Relaxed point defects in ZrMoN2 (Pnma)

Each is one defect in a periodic cell, named by the atoms that it adds and removes. Nearby atoms may have rearranged, and its site needn't be the most stable one. Unless it was free, the lattice is the bulk crystal's, which may come from another functional.

One N vacancy (Mo24N47Zr24), relaxed in r2SCAN:
95
Lattice="-5.5208 -9.1534 0 0 -18.3069 0 11.0415 9.1534 10.4642" pbc="T T T"
N -4.285 -25.183 0.005
N -1.232 -17.544 0.005
N -1.229 -14.488 0.005
N -4.285 -9.905 0.005
N -1.229 -2.294 0.005
Mo -2.366 -22.136 0.969
Mo -2.363 -19.075 0.953
Mo -2.363 -16.014 0.953
Mo -2.366 -12.953 0.969
Mo -2.379 -9.9 0.998
Mo -2.379 -6.881 0.998
Zr 0.493 -17.544 1.614
Zr 0.495 -14.491 1.582
Zr 0.489 -11.443 1.59
Zr 0.478 -8.391 1.578
Zr 0.489 -5.339 1.59
Zr 0.495 -2.29 1.582
N -0.887 -19.054 2.544
N -0.887 -16.034 2.544
N -0.874 -12.968 2.56
N -0.88 -9.916 2.563
N -0.88 -6.865 2.563
N -0.874 -3.813 2.56
N 1.869 -15.992 2.691
N 1.887 -12.958 2.671
N 1.882 -9.912 2.658
N 1.882 -6.87 2.658
N 1.887 -3.823 2.671
N 1.869 -0.79 2.691
Zr 3.252 -14.483 3.646
Zr 3.288 -11.422 3.645
Zr 3.252 -8.391 3.626
Zr 3.288 -5.36 3.645
Zr 3.252 -2.298 3.646
Zr 3.204 0.763 3.656
Mo 0.376 -9.897 4.242
Mo 0.376 -6.884 4.242
Mo 0.395 -19.19 4.279
Mo 0.395 -15.898 4.279
Mo 0.391 -12.908 4.27
Mo 0.391 -3.874 4.27
N 3.968 -16.037 5.228
N 1.529 -14.473 5.228
N 3.995 -12.976 5.245
N 1.526 -11.415 5.23
N 1.523 -8.391 5.228
N 1.526 -5.366 5.23
N 3.995 -3.805 5.245
N 1.529 -2.308 5.228
N 3.968 -0.745 5.228
N 3.991 -9.916 5.254
N 3.991 -6.865 5.254
Mo 5.125 -14.526 6.219
Mo 5.126 -11.47 6.198
Mo 5.129 -8.391 6.165
Mo 5.126 -5.312 6.198
Mo 5.125 -2.255 6.219
Mo 5.134 0.763 6.221
Zr 2.292 -19.094 6.822
Zr 2.292 -15.995 6.822
Zr 2.264 -12.967 6.818
Zr 2.274 -9.918 6.814
Zr 2.274 -6.864 6.814
Zr 2.264 -3.814 6.818
N 3.658 -17.544 7.812
N 3.647 -14.48 7.812
N 3.643 -11.446 7.793
N 3.661 -8.391 7.784
N 6.426 -8.391 7.824
N 3.643 -5.335 7.793
N 3.647 -2.302 7.812
N 6.403 -14.497 7.907
N 6.403 -11.451 7.904
N 6.403 -5.33 7.904
N 6.403 -2.284 7.907
N 6.414 0.763 7.902
Zr 5.041 -9.907 8.842
Zr 5.041 -6.875 8.842
Zr 5.041 -16.022 8.884
Zr 5.036 -12.964 8.875
Zr 5.036 -3.818 8.875
Zr 5.041 -0.759 8.884
Mo 7.89 -11.456 9.503
Mo 7.889 -8.391 9.485
Mo 7.89 -5.325 9.503
Mo 7.899 -2.265 9.493
Mo 7.907 0.763 9.473
Mo 7.899 3.791 9.493
N 6.756 -12.975 10.462
N 6.75 -9.917 10.45
N 6.75 -6.864 10.45
N 6.756 -3.806 10.462
N 9.81 -2.277 10.461
N 9.813 0.763 10.456
N 9.81 3.803 10.461
